Relaxed structures: amorphous SiO2/HfO2 with an oxide layer of 75% Tc and 25% In

Each slab has the added oxide between SiO2 below and HfO2 above. Learned potentials melted, quenched and relaxed it. DFT then relaxed only its middle, for up to 12 steps.

A slab (Hf24In2O120Si24Tc6), relaxed in r2SCAN:
176
Lattice="10.5 0 0 0 10.5 0 0 0 31" pbc="T T F"
O 6.755 5.609 5.048
O 3.919 6.022 5.039
O 9.316 6.219 5.056
O 10.026 8.776 5.055
O 8.464 3.611 5.223
O 1.366 6.71 5.221
O 8.96 0.891 5.437
Si 8.218 5.173 5.622
Si 10.4 7.28 5.623
O 2.693 2.35 5.736
Si 5.292 5.45 5.722
O 5.055 3.831 5.79
O 0.951 0.298 5.903
Si 9.948 10.167 5.905
Si 8.991 2.382 6.142
Si 2.692 6.386 6.073
O 4.995 1.237 6.43
Si 4.161 2.634 6.407
O 0.071 2.704 6.414
Si 1.38 1.749 6.501
O 3.12 7.67 6.967
O 5.299 9.043 7.041
O 5.401 6.365 7.089
O 2.547 5.173 7.166
O 8.339 5.241 7.241
O 10.437 7.407 7.254
O 9.418 9.768 7.403
O 8.08 2.36 7.496
Si 5.199 0.071 7.556
Si 4.609 7.704 7.624
O 3.86 3.095 7.929
O 1.715 1.569 8.064
O 6.625 0.3 8.264
Si 9.597 8.398 8.253
O 3.906 0.121 8.534
Si 3.162 4.442 8.494
O 8.208 7.57 8.523
Si 7.354 1.679 8.733
Si 8.342 5.941 8.682
Si 2.697 0.943 9.185
O 6.258 2.8 9.18
O 4.501 4.943 9.289
O 4.425 7.672 9.252
O 7.033 5.376 9.457
O 1.981 4.382 9.583
Si 5.903 4.276 9.732
O 9.544 5.606 9.713
O 10.268 8.753 9.655
O 8.492 1.403 9.837
O 1.847 10.384 10.036
O 3.342 1.975 10.267
Si 4.088 7.399 10.861
Si 2.067 4.879 11.144
O 2.954 6.229 11.137
Si 9.676 5.855 11.332
Si 9.959 8.877 11.253
Si 8.508 1.106 11.438
O 5.86 4.051 11.358
O 3.419 8.788 11.444
Si 2.204 9.854 11.533
O 8.852 10.017 11.585
O 0.613 5.265 11.733
O 5.4 6.956 11.661
O 9.437 7.412 11.671
O 6.98 1.52 11.876
Si 3.182 2.114 11.883
O 0.837 9.16 12.045
O 2.516 3.596 12.056
O 9.528 2.026 12.263
O 8.563 5.095 12.263
O 2.479 0.733 12.389
Si 6.054 2.738 12.383
O 4.59 2.176 12.675
In 6.643 5.834 12.779
O 5.696 9.737 13.115
In 8.854 3.365 13.603
O 6.784 3.548 13.571
O 7.349 7.536 13.729
Tc 6.633 9.057 14.33
O 0.513 1.755 14.827
O 2.417 3.731 14.894
O 6.181 5.612 14.939
O 7.803 10.25 14.875
O 10.149 4.294 14.952
O 1.953 8.221 15.05
O 8.095 2.153 15.492
Tc 0.949 3.223 15.518
O 5.592 8.647 15.602
O 2.652 1.02 15.896
O 9.921 8.302 16.034
Tc 1.045 8.275 16.453
Tc 5.767 5.353 16.59
O 4.976 2.059 16.669
O 4.092 5.228 16.721
O 9.721 0.426 16.886
Tc 8.224 1.133 16.854
Tc 3.745 1.025 17.168
O 6.541 3.93 17.222
O 1.017 3.167 17.276
O 1.363 6.832 17.413
O 1.445 9.72 17.413
O 4.39 9.982 17.439
O 7.011 10.469 17.382
O 6.412 6.681 17.506
O 8.196 2.136 18.305
O 2.902 1.535 18.739
O 5.642 1.436 19.333
O 0.069 4.904 19.316
O 2.562 4.932 19.25
O 5.306 4.936 19.342
O 7.816 5.011 19.327
O 0.033 8.408 19.33
O 7.769 8.351 19.289
O 0.317 1.387 19.379
Hf 1.337 3.283 19.448
O 5.27 8.344 19.369
O 2.527 8.351 19.385
Hf 6.483 9.951 19.403
Hf 6.622 3.339 19.454
Hf 1.323 10.023 19.534
Hf 1.392 6.625 19.598
Hf 6.63 6.674 19.684
O 8.114 10.43 20.566
Hf 4.149 1.436 20.788
Hf 9.407 1.45 20.843
O 8.113 3.028 20.822
Hf 3.928 4.891 20.8
Hf 9.217 4.941 20.801
Hf 3.92 8.396 20.836
Hf 9.182 8.439 20.776
O 2.863 10.33 20.847
O 2.851 3.032 20.856
O 2.823 6.615 21.107
O 8.092 6.694 21.143
O 0.149 3.214 21.237
O 5.394 3.195 21.233
O 0.101 6.667 21.241
O 5.386 10.142 21.227
O 5.339 6.656 21.293
O 0.098 10.127 21.27
O 4.219 1.418 22.923
O 9.469 1.423 22.92
O 4.223 4.919 22.923
O 9.472 4.924 22.922
O 4.225 8.424 22.926
O 9.476 8.416 22.923
O 1.494 1.418 23.116
O 6.744 1.419 23.119
O 1.498 4.919 23.118
O 6.748 4.92 23.117
O 1.503 8.418 23.117
O 6.75 8.417 23.119
Hf 0.38 3.169 23.404
Hf 5.63 3.17 23.407
Hf 0.382 6.67 23.407
Hf 5.633 6.668 23.407
Hf 0.383 10.167 23.403
Hf 5.631 10.167 23.408
Hf 2.965 1.417 24.505
Hf 8.214 1.419 24.505
Hf 2.965 4.916 24.507
Hf 8.217 4.919 24.506
Hf 2.969 8.417 24.508
Hf 8.219 8.418 24.507
O 1.816 3.166 24.933
O 4.257 3.168 24.875
O 7.067 3.171 24.934
O 9.507 3.171 24.873
O 1.819 6.669 24.937
O 4.26 6.666 24.876
O 7.07 6.668 24.936
O 9.511 6.668 24.879
O 1.818 10.167 24.932
O 4.26 10.169 24.881
O 7.069 10.167 24.933
O 9.509 10.171 24.871

A slab (Hf24In2O120Si24Tc6), relaxed in r2SCAN:
176
Lattice="10.5 0 0 0 10.5 0 0 0 32" pbc="T T F"
O 10.09 9.16 5.428
O 9.346 1.275 5.512
O 10.116 6.56 5.498
O 9.196 4.045 5.644
O 2.081 8.043 5.738
Si 0.441 7.893 6.01
O 7.469 5.895 6.178
Si 9.2 10.285 6.204
Si 9.087 5.543 6.289
O 4.703 9.292 6.328
O 7.614 9.796 6.301
Si 9.341 2.633 6.433
O 5.853 1.203 6.494
O 4.55 5.86 6.485
Si 3.198 8.731 6.81
Si 6.062 10.117 6.84
O 5.995 3.833 6.955
Si 6.083 5.442 6.952
O 0.166 2.857 7.335
Si 6.465 2.39 7.438
O 8.076 2.392 7.413
O 2.293 9.936 7.404
O 10.027 10.475 7.609
Si 3.392 6.002 7.686
O 0.282 7.858 7.651
O 1.754 5.787 7.753
O 9.614 5.577 7.866
O 3.493 7.612 7.963
Si 1.002 10.329 8.304
O 6.267 6.156 8.395
Si 0.398 6.431 8.461
O 6.15 9.936 8.456
O 3.85 4.76 8.656
O 1.461 1.271 8.885
Si 0.568 2.601 8.877
O 6.029 2.026 8.955
O 1.491 3.804 9.36
Si 6.504 0.582 9.556
O 1.085 9.389 9.644
O 8.065 0.683 9.941
O 9.88 2.525 9.927
Si 2.866 4.302 9.987
Si 6.544 6.229 9.997
O 0.362 6.569 9.987
O 8.114 6.4 10.421
O 5.942 4.897 10.718
Si 8.724 1.889 10.829
O 3.533 3.068 10.814
O 5.756 7.415 10.82
O 3.465 9.552 10.822
O 5.747 0.322 10.925
O 7.684 3.093 11.027
Si 1.872 9.32 11.062
O 2.317 5.371 11.152
O 9.403 8.628 11.316
Si 1.078 6.443 11.41
Si 8.854 7.179 11.675
Si 6.609 3.921 11.818
O 1.787 7.832 11.751
Si 4.571 10.181 11.791
O 1.342 10.374 12.142
O 9.132 1.413 12.288
Si 3.978 2.52 12.261
O 10.158 6.28 12.272
Si 5.992 7.672 12.422
O 5.473 3.018 12.534
O 3.926 0.949 12.586
In 9.908 10.108 12.574
O 7.599 7.523 12.716
O 5.274 9.084 12.772
O 7.249 4.73 13.083
O 3.007 3.223 13.414
O 5.372 6.551 13.456
Si 6.336 5.48 14.201
O 0.989 4.808 14.604
O 9.33 9.889 14.6
O 0.739 2.127 14.814
Tc 1.84 3.384 14.787
O 5.554 4.471 15.169
O 7.428 6.302 15.194
O 7.232 1.273 15.301
Tc 8.293 10.479 15.876
In 6.193 2.87 16.2
O 2.66 3.426 16.302
O 2.864 10.141 16.329
O 7.389 9.184 16.443
O 8.024 3.981 16.727
Tc 7.957 5.721 16.828
O 9.227 0.576 17.128
O 9.45 6.347 17.198
O 5.107 1.987 17.568
O 1.73 5.422 17.753
O 2.905 7.84 17.934
Tc 2.41 10.387 17.926
O 6.859 6.156 18.008
O 2.051 1.596 18.076
O 0.944 9.636 18.231
Hf 2.303 3.62 18.593
O 6.834 0.191 18.954
Tc 2.158 6.723 18.957
O 3.722 10.001 19.061
O 0.588 7.164 19.335
O 8.23 8.371 19.277
Hf 5.521 1.98 19.488
O 6.861 3.393 19.462
O 3.268 5.222 19.566
O 0.745 3.604 19.689
O 3.763 2.869 19.851
Tc 7.303 9.48 20.099
O 2.777 7.517 20.638
O 5.868 8.609 20.612
O 5.192 0.539 21.031
O 8.968 5.503 21.095
Hf 7.236 4.35 21.203
O 5.532 5.605 21.177
Hf 3.771 9.423 21.206
O 8.416 10.311 21.174
O 2.134 10.438 21.187
Hf 0.015 4.11 21.503
Hf 3.857 4.293 21.473
O 1.887 5.056 21.679
O 8.585 2.942 21.817
O 5.704 3.093 21.785
O 0.407 2.367 22.361
O 0.352 7.644 22.538
O 3.378 2.57 22.587
O 7.408 7.816 22.599
Hf 1.907 1.115 22.742
Hf 9.036 1.185 22.741
Hf 2.134 6.802 22.655
O 3.946 7.982 22.715
Hf 5.258 1.459 22.827
Hf 9.1 6.73 22.778
Hf 5.688 6.811 22.795
O 3.775 0.044 23.204
O 7.142 0.624 23.244
O 7.201 5.285 23.21
O 3.862 5.42 23.224
O 0.141 0.064 23.284
O 10.44 5.157 23.288
O 1.952 1.282 24.878
O 5.463 1.277 24.883
O 8.963 1.281 24.88
O 1.947 6.53 24.876
O 5.463 6.527 24.877
O 8.951 6.532 24.878
O 1.952 4.006 25.069
O 5.455 4.001 25.067
O 8.953 4.005 25.071
O 1.958 9.256 25.065
O 5.46 9.254 25.07
O 8.959 9.255 25.076
Hf 0.201 5.125 25.36
Hf 3.704 5.12 25.357
Hf 7.204 5.124 25.361
Hf 0.208 10.376 25.362
Hf 3.708 10.373 25.362
Hf 7.211 10.372 25.365
Hf 1.953 2.539 26.461
Hf 5.456 2.539 26.462
Hf 8.955 2.539 26.462
Hf 1.954 7.79 26.456
Hf 5.457 7.786 26.459
Hf 8.957 7.787 26.463
O 0.208 1.248 26.836
O 3.705 1.248 26.829
O 7.212 1.249 26.834
O 0.202 6.498 26.831
O 3.705 6.497 26.821
O 7.206 6.497 26.835
O 0.203 3.691 26.889
O 3.704 3.688 26.887
O 7.201 3.69 26.891
O 0.211 8.94 26.889
O 3.705 8.937 26.887
O 7.205 8.939 26.892

A slab (Hf24In2O120Si24Tc6), relaxed in r2SCAN:
176
Lattice="10.5 0 0 0 10.5 0 0 0 32" pbc="T T F"
O 8.869 8.301 5.465
O 10.175 5.834 5.586
O 0.759 0.532 5.722
O 6.502 7.397 5.712
O 6.655 10.052 5.715
O 0.396 3.266 5.768
O 6.299 2.237 5.851
O 8.28 4 5.866
O 0.887 8.255 6.027
Si 7.415 8.677 6.109
Si 10.03 7.358 6.153
Si 9.808 4.388 6.26
O 5.803 4.938 6.264
Si 6.811 3.659 6.458
Si 0.844 1.93 6.573
Si 6.358 0.833 6.696
Si 0.954 9.727 6.708
Si 6.037 6.415 6.907
O 2.39 1.992 7.136
O 4.859 0.7 7.412
O 2.43 9.941 7.376
O 4.779 7.23 7.549
O 7.738 0.859 7.595
O 9.678 7.114 7.716
O 10.159 9.803 7.73
Si 3.263 0.778 7.846
O 10.222 1.77 7.772
O 7.6 8.695 7.751
O 9.866 4.404 7.875
O 6.827 3.411 8.054
O 7.197 6.24 8.066
Si 9.21 0.554 8.242
Si 8.287 7.394 8.484
O 2.878 5.903 8.616
O 4.265 3.652 8.873
Si 3.914 7.117 8.892
O 1.562 3.836 9.226
Si 5.821 3.378 9.29
Si 10.454 4.028 9.31
Si 2.994 4.508 9.421
O 3.125 0.937 9.462
O 3.027 8.346 9.463
O 8.932 0.29 9.816
O 5.953 1.929 9.982
O 8.612 7.59 10.041
O 10.041 2.697 10.145
O 4.885 6.717 10.137
O 9.876 5.182 10.298
O 6.34 4.467 10.35
O 0.724 8.043 10.761
Si 2.302 8.368 10.933
O 3.282 4.822 10.999
Si 2.903 0.847 11.071
Si 9.683 7.87 11.252
Si 8.668 0.207 11.422
Si 4.162 6.117 11.481
O 2.419 9.866 11.507
Si 5.874 1.57 11.561
O 1.722 1.888 11.556
Si 0.164 2.391 11.621
O 7.105 0.525 11.814
O 4.344 1.069 11.817
Si 9.508 5.079 11.89
O 3.102 7.297 11.909
O 9.101 9.225 11.932
Si 6.44 4.449 11.963
O 9.67 1.246 12.187
O 7.979 4.756 12.324
O 9.718 6.635 12.33
O 6.077 2.935 12.443
O 10.468 3.831 12.426
O 5.342 5.572 12.474
O 2.029 5.184 14.191
O 7.933 1.969 15.008
O 9.903 4.889 15.02
O 1.144 2.726 15.089
Tc 0.999 4.393 15.258
O 7.091 4.44 15.806
O 4.716 7.19 16.113
O 6.809 9.373 16.244
Tc 7.689 2.958 16.338
O 1.5 4.878 16.957
O 4.725 4.688 17.161
O 9.139 3.149 17.33
O 6.599 2.204 17.504
Tc 4.811 6.313 17.531
O 8.597 0.354 17.744
Tc 7.636 9.42 17.69
O 8.624 7.982 17.848
O 2.263 9.86 17.919
O 0.762 7.503 18.241
O 1.164 2.026 18.345
O 6.306 6.689 18.341
O 3.383 6.722 18.541
O 3.807 1.572 18.644
Hf 1.581 5.608 18.768
Tc 1.255 9.019 18.954
O 6.521 9.544 19.002
In 8.152 2.237 19.158
O 2.916 4.01 19.259
O 10.236 5.235 19.349
In 8.315 6.249 19.254
O 10.426 9.954 19.316
Tc 2.456 2.213 19.374
O 7.321 4.301 19.45
O 2.07 8.593 20.47
O 8.029 0.679 20.703
O 2.277 0.843 20.673
O 8.085 7.903 20.672
O 9.283 2.815 20.797
O 1.634 3.145 21.041
O 1.736 5.761 20.993
O 5.033 3.188 21.071
O 5.044 5.705 21.127
O 5.106 8.453 21.078
O 5.163 0.438 21.151
Hf 6.864 9.565 21.244
Hf 6.684 4.455 21.347
Hf 10.389 4.412 21.42
O 8.608 5.463 21.38
Hf 3.426 4.404 21.529
Hf 3.576 9.712 21.456
O 10.39 8.101 22.43
Hf 8.754 1.624 22.474
Hf 5.235 1.816 22.6
O 7.045 2.902 22.588
Hf 1.539 7.089 22.646
Hf 5.151 7.088 22.633
Hf 8.632 7.134 22.577
Hf 1.549 1.763 22.664
O 3.271 8.203 22.781
O 3.367 2.911 22.889
O 10.429 3.006 22.929
O 6.923 8.261 22.885
O 6.971 0.388 23.029
O 10.447 0.477 22.963
O 3.336 0.385 23.062
O 0.016 5.646 23.077
O 3.381 5.673 23.093
O 6.77 5.708 23.056
O 1.642 1.574 24.714
O 5.146 1.569 24.713
O 8.65 1.573 24.718
O 1.646 6.824 24.726
O 5.148 6.819 24.723
O 8.653 6.822 24.722
O 1.649 4.297 24.922
O 5.146 4.293 24.912
O 8.651 4.296 24.917
O 1.65 9.544 24.914
O 5.151 9.542 24.908
O 8.654 9.544 24.911
Hf 3.4 0.159 25.194
Hf 6.902 0.16 25.197
Hf 10.401 0.163 25.2
Hf 3.399 5.411 25.209
Hf 6.898 5.41 25.203
Hf 10.4 5.413 25.21
Hf 1.647 2.821 26.304
Hf 5.146 2.821 26.299
Hf 8.648 2.824 26.304
Hf 1.651 8.078 26.309
Hf 5.152 8.075 26.303
Hf 8.653 8.076 26.304
O 3.396 1.528 26.665
O 6.897 1.529 26.67
O 10.398 1.531 26.674
O 3.4 3.97 26.736
O 6.895 3.97 26.727
O 10.398 3.972 26.736
O 3.4 6.782 26.68
O 6.903 6.78 26.674
O 10.4 6.783 26.684
O 3.403 9.225 26.727
O 6.902 9.222 26.725
O 10.402 9.227 26.732

A slab (Hf24In2O120Si24Tc6), relaxed in r2SCAN:
176
Lattice="10.5 0 0 0 10.5 0 0 0 32" pbc="T T F"
O 4.819 0.511 5.492
O 5.513 8.206 5.643
O 2.461 5.691 5.655
O 10.147 10.12 5.732
O 2.208 0.648 5.819
O 3.628 3.132 5.846
O 5.112 5.533 5.832
O 7.657 6.452 5.797
O 1.726 8.403 5.758
O 7.354 10.024 5.759
O 10.402 6.494 6.025
Si 5.764 9.775 6.087
Si 3.611 1.467 6.168
Si 6.106 6.777 6.235
Si 1.202 9.896 6.238
Si 3.704 4.766 6.258
Si 1.471 6.856 6.293
Si 8.765 9.824 6.576
Si 8.962 6.721 6.767
O 8.879 8.307 7.172
O 5.441 9.821 7.694
O 8.666 0.412 7.766
O 3.866 1.414 7.769
O 6.324 6.992 7.841
O 1.096 9.805 7.842
O 8.414 3.063 7.913
O 3.632 4.993 7.879
O 1.766 6.825 7.902
O 8.94 5.704 8.047
Si 5.03 0.634 8.585
O 6.371 1.542 8.636
Si 7.987 1.631 8.563
Si 3.048 6.274 8.723
Si 8.961 4.293 8.844
O 4.09 7.516 8.922
O 0.04 3.918 9.204
Si 5.612 7.077 9.289
Si 0.697 9.727 9.412
O 0.526 0.786 9.866
O 4.29 0.7 10.028
O 9.783 9.069 9.988
O 8.462 1.521 10.098
O 2.517 5.673 10.068
O 5.491 5.687 10.138
O 8.189 4.444 10.232
O 6.267 8.222 10.198
O 1.824 8.978 10.335
O 2.356 2.753 10.434
Si 0.928 3.56 10.562
O 4.955 3.164 10.739
Si 9.844 1.279 10.868
Si 3.79 2.044 10.851
Si 5.191 4.646 11.364
O 10.348 2.69 11.458
Si 9.451 9.182 11.616
O 1.085 4.727 11.728
Si 2.443 5.631 11.671
Si 6.392 8.49 11.796
Si 1.75 8.548 11.922
O 7.964 8.787 12.01
O 9.603 0.246 12.054
In 8.649 4.406 12.187
O 3.808 4.966 12.18
O 5.393 9.736 12.158
O 2.344 7.1 12.255
O 3.761 1.41 12.357
O 0.193 8.468 12.372
O 6.364 4.667 12.483
O 5.942 7.25 12.688
O 2.702 9.569 12.736
Si 4.077 10.393 12.832
O 8.31 6.117 13.206
Si 6.718 6.046 13.551
O 9.124 3.353 13.893
O 7.274 0.045 14.342
O 4.458 10.464 14.457
O 0.533 5.356 14.669
O 6.211 5.918 15.008
Tc 10.128 4.044 15.222
Tc 6.001 0.165 15.402
O 0.707 2.837 15.746
O 5.968 1.7 16.033
O 3.792 3.284 16.261
O 9.166 4.522 16.525
O 3.531 7.436 16.598
O 6.102 9.455 16.655
O 8.503 0.944 16.819
O 1.911 4.654 17.649
Tc 2.911 3.322 17.671
O 2.152 9.324 17.848
O 2.018 1.818 17.926
Tc 3.271 7.948 18.159
Tc 8.324 1.244 18.459
O 7.629 6.965 18.503
O 6.767 1.875 18.573
O 10.307 6.443 18.594
In 6.3 8.726 18.694
O 10.108 0.136 18.861
O 9.337 2.66 18.858
O 4.861 7.073 18.874
O 2.283 6.887 18.998
O 3.984 3.407 19.078
O 4.305 9.481 19.09
Hf 1.561 0.25 19.155
O 7.823 10.013 19.207
Tc 8.951 6.547 19.53
O 8.569 5.06 20.414
O 2.954 0.897 20.548
O 1.037 9.222 20.523
O 0.654 4.408 20.641
O 9.054 7.952 20.63
O 8.429 1.34 20.783
O 0.468 1.371 20.81
O 5.884 4.789 20.806
O 6.066 8.333 20.827
Hf 9.599 10.093 20.823
Hf 9.738 3.057 20.941
Hf 4.738 6.558 20.898
O 5.512 1.344 20.994
Hf 4.523 3.214 21.116
Hf 4.389 10.001 21.211
O 3.388 5.155 21.315
O 3.45 8.04 21.411
Hf 7.039 1.303 22.313
O 2.962 2.932 22.342
Hf 1.663 4.722 22.256
Hf 1.692 8.475 22.313
Hf 1.793 1.277 22.352
O 8.237 3.197 22.362
Hf 7.153 4.881 22.414
O 8.202 9.964 22.357
Hf 7.221 8.222 22.477
O 8.213 6.53 22.658
O 0.93 6.609 22.685
O 2.975 10.126 22.7
O 0.41 3.024 22.807
O 5.72 3.125 22.824
O 5.639 6.597 22.78
O 0.339 10.072 22.78
O 5.714 10.055 22.827
O 1.588 1.324 24.459
O 6.84 1.324 24.477
O 1.583 4.823 24.458
O 6.835 4.828 24.476
O 1.589 8.337 24.46
O 6.844 8.334 24.477
O 4.314 1.326 24.669
O 9.558 1.324 24.663
O 4.31 4.828 24.663
O 9.555 4.823 24.66
O 4.315 8.329 24.668
O 9.561 8.326 24.665
Hf 0.171 3.074 24.943
Hf 0.17 6.575 24.941
Hf 0.175 10.076 24.945
Hf 5.425 3.077 24.959
Hf 5.425 6.577 24.96
Hf 5.43 10.077 24.962
Hf 2.835 1.326 26.05
Hf 2.833 4.826 26.047
Hf 2.837 8.329 26.048
Hf 8.092 1.322 26.06
Hf 8.089 4.822 26.059
Hf 8.094 8.324 26.06
O 1.54 3.077 26.416
O 6.794 3.075 26.433
O 1.541 6.578 26.41
O 6.795 6.577 26.433
O 1.544 10.081 26.421
O 6.798 10.076 26.438
O 3.98 3.079 26.477
O 9.237 3.073 26.477
O 3.98 6.576 26.478
O 9.237 6.571 26.475
O 3.984 10.076 26.482
O 9.241 10.073 26.48

A slab (Hf24In2O120Si24Tc6), relaxed in r2SCAN:
176
Lattice="10.5 0 0 0 10.5 0 0 0 32" pbc="T T F"
O 3.032 5.545 5.43
O 3.666 2.724 5.507
O 1.016 7.548 5.465
O 8.821 7.913 5.731
O 10.329 9.98 5.655
O 4.324 0.111 5.891
O 6.169 8.656 5.855
O 1.853 0.997 6.038
O 6.963 6.157 6.095
Si 2.386 6.914 6.112
O 3.54 8.05 6.093
Si 10.304 8.427 6.133
O 9.912 2.078 6.151
Si 3.625 4.202 6.196
Si 3.38 1.358 6.358
Si 7.364 7.682 6.399
Si 4.714 9.126 6.436
Si 0.332 0.782 6.474
O 7.902 3.769 6.583
O 5.187 4.408 6.564
O 10.488 4.592 6.875
Si 6.7 4.818 6.941
Si 9.413 3.357 7.019
O 2.556 3.998 7.42
O 1.871 6.428 7.596
Si 1.29 4.928 7.832
O 10.494 8.426 7.764
O 3.558 1.579 7.965
O 7.48 7.823 7.998
O 4.841 9.188 8.037
O 0.295 0.471 8.077
O 9.469 2.91 8.579
O 6.757 5.049 8.552
Si 10.331 9.633 8.853
O 4.723 3.605 9.18
Si 4.311 2.039 9.299
O 0.827 4.643 9.346
O 8.769 9.676 9.292
O 5.458 0.876 9.484
Si 7.767 8.413 9.467
Si 5.126 9.773 9.511
Si 10.255 3.522 9.841
Si 5.959 4.441 9.832
O 6.403 8.973 10.119
O 0.659 9.484 10.223
O 3.84 9.503 10.443
O 8.439 7.328 10.503
O 3.383 1.963 10.617
O 6.712 3.185 10.608
O 0.539 2.403 10.688
O 9.159 4.202 10.801
O 5.63 5.562 10.914
Si 0.58 9.552 11.846
Si 8.897 7.289 12.065
Si 3.627 9.429 12.066
Si 3.626 1.915 12.213
Si 6.507 2.937 12.171
Si 0.646 2.105 12.281
O 9.935 8.493 12.349
O 0.197 0.54 12.429
Si 9.08 4.296 12.406
O 2.05 9.177 12.365
O 7.142 1.439 12.599
O 4.938 2.859 12.592
O 4.023 0.414 12.67
O 9.415 5.865 12.665
In 5.369 6.528 12.683
O 4.588 8.348 12.684
O 2.171 2.337 12.819
O 7.531 3.98 12.925
O 7.472 7.474 12.916
O 10.11 3.173 13.005
O 1.716 6.417 13.477
O 4.202 5.37 13.882
O 6.74 9.499 14.234
Tc 7.111 0.729 14.275
Si 7.345 7.949 14.518
Tc 2.696 5.91 14.744
O 8.571 0.997 15.016
O 5.896 1.459 15.144
O 6.166 7.051 15.086
O 2.121 4.381 15.168
O 8.747 8.08 15.202
O 3.416 7.577 15.326
O 1.073 6.536 16.094
In 9.633 6.955 16.623
O 7.579 2.974 16.716
Hf 4.895 7.447 16.754
O 3.57 5.737 16.935
O 4.878 2.93 17.153
O 6.108 8.984 17.326
O 8.465 5.631 17.57
O 1.25 10.32 17.745
Hf 2.051 6.648 17.8
O 9.031 10.127 17.811
Tc 6.376 2.718 17.862
O 0.21 7.851 18.209
O 3.445 8.023 18.265
O 6.527 1.099 18.528
O 5.667 6.661 18.527
Tc 10.461 10.378 18.793
O 3.291 1.212 18.939
Hf 7.203 9.572 18.908
O 6.555 3.943 19.109
Hf 7.392 5.899 19.179
O 8.242 7.821 19.24
O 10.444 1.473 19.303
O 1.227 5.885 19.491
Hf 4.518 7.719 19.992
Hf 10.176 7.289 20.078
O 5.833 9.232 20.348
O 0.382 9.339 20.291
O 8.422 10.408 20.43
Tc 3.21 1.672 20.544
O 3.153 3.396 20.606
O 9.058 5.639 20.614
O 3.786 5.969 20.717
O 8.354 3.041 20.768
O 3.222 9.046 20.798
O 0.697 3.641 20.933
O 6.534 6.271 21.11
O 1.854 0.935 21.307
Hf 2.042 5.308 21.333
O 4.655 1.151 21.373
Tc 9.701 3.257 21.737
O 1.134 7.156 21.731
O 8.807 7.93 21.942
Hf 1.602 9.172 22.083
Hf 4.9 9.704 22.275
Hf 8.579 9.892 22.276
Hf 8.145 6.113 22.414
O 4.838 7.731 22.352
O 9.851 1.805 22.573
Hf 4.948 5.804 22.573
O 9.646 4.613 22.928
O 3.16 4.909 22.975
O 10.414 9.803 23.018
O 6.732 9.917 23.036
O 6.661 4.878 23.119
O 3.111 9.875 23.142
O 1.408 0.826 24.725
O 4.916 0.828 24.72
O 8.418 0.822 24.729
O 1.405 6.074 24.725
O 4.914 6.073 24.721
O 8.41 6.073 24.725
O 1.409 3.549 24.913
O 8.409 3.545 24.914
O 4.912 3.552 24.914
O 1.413 8.802 24.916
O 4.917 8.803 24.904
O 8.419 8.798 24.916
Hf 3.159 4.67 25.206
Hf 6.663 4.67 25.208
Hf 10.158 4.668 25.206
Hf 3.166 9.921 25.203
Hf 6.67 9.921 25.203
Hf 10.166 9.921 25.214
Hf 1.411 2.085 26.305
Hf 4.913 2.086 26.303
Hf 8.411 2.084 26.309
Hf 1.41 7.335 26.305
Hf 4.913 7.338 26.298
Hf 8.412 7.333 26.306
O 3.167 0.797 26.67
O 6.663 0.797 26.672
O 10.166 0.796 26.686
O 3.16 3.238 26.733
O 6.661 3.239 26.738
O 10.16 3.236 26.734
O 3.161 6.049 26.671
O 6.663 6.048 26.677
O 10.16 6.044 26.677
O 3.166 8.488 26.728
O 6.661 8.489 26.728
O 10.163 8.486 26.741
